Relaxed crystal structures

TeO2 (P41212), relaxed in HSEsol:
{"group": "P4_12_12", "cell": {"a": 4.785, "c": 7.562}, "sites": [["Te", "4a", 0.0263, 0.0263, 0], ["O", "8b", 0.1414, 0.2573, 0.1859]]}
